Relaxed structures: In0.1875Ga0.8125As0.25Sb0.75/AlAs on In0.9375Al0.0625P(001)

Each layer is strained to the substrate's lattice, and an alloy is one quasirandom cell.

Bulk In0.1875Ga0.8125As0.25Sb0.75, strained in its (001) plane (4 As, 13 Ga, 3 In and 12 Sb atoms), relaxed in r2SCAN+rVV10:
32
Lattice="8.2859 0 0 0 8.2859 0 0 0 12.5396" pbc="T T T"
Ga 0.032 4.035 0.667
Ga 4.123 4.019 0.697
In 0.106 0.092 0.776
Ga 4.034 0.12 0.797
Sb 6.226 4.008 2.207
Sb 6.137 0.138 2.336
Sb 2.076 4.108 2.3
As 2.147 0.054 2.415
Ga 2.122 6.285 3.794
Ga 2.026 2.026 3.907
In 6.17 6.174 3.869
Ga 6.28 2.119 3.995
As 0.026 2.146 5.364
Sb 0.109 6.139 5.447
Sb 4.133 2.075 5.487
Sb 4.042 6.233 5.589
In 0.007 0.121 7.002
Ga 0.032 4.017 6.978
Ga 4.131 0.052 7.126
Ga 4.115 4.109 7.088
Sb 2.059 4.062 8.643
Sb 6.226 4.085 8.619
Sb 6.16 0.049 8.739
Sb 2.121 0.059 8.753
Ga 2.086 6.171 10.155
Ga 6.188 6.187 10.183
Ga 2.089 2.099 10.357
Ga 6.178 2.09 10.37
As 0.017 2.133 11.69
Sb 0.011 6.146 11.695
As 4.102 2.061 11.788
Sb 4.118 6.217 11.801

Bulk AlAs, strained in its (001) plane (AlAs), relaxed in r2SCAN+rVV10:
{"group": "I-4m2", "cell": {"a": 4.143, "c": 5.467}, "sites": [["Al", "2a", 0, 0, 0], ["As", "2d", 0, 0.5, 0.75]]}

A superlattice of the two layers (24 Al, 30 As, 19 Ga, 5 In and 18 Sb atoms), relaxed in r2SCAN:
96
Lattice="8.2859 0 0 0 8.2859 0 0 0 35.2343" pbc="T T T"
Ga 0.04 4.131 0.698
Ga 4.118 4.103 0.706
In 0.104 0.002 0.809
Ga 4.039 0.044 0.848
Sb 6.223 4.047 2.222
Sb 2.082 4.139 2.327
As 2.145 0.02 2.446
Sb 6.143 0.104 2.375
Ga 2.025 2.025 3.901
In 6.166 6.166 3.936
Ga 2.124 6.282 3.852
Ga 6.281 2.126 3.984
As 0.025 2.146 5.368
Sb 4.134 2.075 5.487
Sb 0.11 6.134 5.495
Sb 4.037 6.23 5.64
In 0.004 0.13 7.024
Ga 0.034 4.003 7.003
Ga 4.131 0.064 7.146
Ga 4.113 4.094 7.112
Sb 6.223 4.078 8.638
Sb 2.059 4.053 8.666
Sb 6.155 0.05 8.762
Sb 2.122 0.062 8.776
Ga 2.087 6.167 10.172
Ga 6.18 6.18 10.202
Ga 2.087 2.097 10.383
Ga 6.174 2.091 10.39
As 0.012 2.13 11.702
Sb 0.007 6.138 11.707
As 4.102 2.07 11.813
Sb 4.116 6.204 11.831
Ga 0.028 4.028 13.219
In 0.099 0.089 13.319
Ga 4.032 0.123 13.346
Ga 4.123 4.011 13.292
Sb 6.25 3.987 14.789
As 2.14 0.065 14.95
Sb 6.135 0.14 14.878
Sb 2.048 4.099 14.871
Ga 2.089 6.303 16.321
In 6.193 6.181 16.406
Ga 2.007 2.011 16.478
Ga 6.317 2.088 16.576
As 0.04 2.054 18.006
Sb 4.136 2.081 18.015
Sb 0.109 6.233 18.016
Sb 4.03 6.216 18.064
Al 0.021 0.101 19.518
Al 0.043 4.043 19.487
Al 4.134 0.022 19.623
Al 4.107 4.13 19.628
As 6.247 0.019 20.921
As 6.251 4.132 20.89
As 2.05 0.036 20.96
As 2.038 4.114 20.97
Al 6.225 2.082 22.299
Al 2.048 6.22 22.291
Al 6.245 6.212 22.268
Al 2.066 2.073 22.351
As 4.152 6.215 23.625
As 4.157 2.076 23.673
As 8.276 2.076 23.692
As 8.283 6.217 23.674
Al 8.282 0 25.038
Al 8.284 4.149 25.042
Al 4.148 4.155 25.023
Al 4.15 8.28 25.019
As 2.075 0 26.391
As 2.077 4.149 26.395
As 6.212 4.15 26.398
As 6.214 8.285 26.395
Al 2.073 2.074 27.76
Al 6.216 2.072 27.756
Al 2.071 6.218 27.762
Al 6.216 6.219 27.758
As 4.149 2.069 29.119
As 8.283 2.076 29.133
As 4.149 6.222 29.114
As 8.281 6.214 29.126
Al 4.154 4.149 30.466
Al 8.275 4.15 30.505
Al 4.148 8.285 30.487
Al 8.281 8.282 30.493
As 2.095 4.156 31.82
As 2.074 8.276 31.842
As 6.188 4.15 31.877
As 6.212 8.282 31.869
Al 2.081 2.082 33.161
Al 6.197 2.066 33.233
Al 2.097 6.205 33.212
Al 6.186 6.223 33.256
As 0.033 2.137 34.504
As 0.019 6.144 34.53
As 4.097 2.04 34.578
As 4.118 6.245 34.656
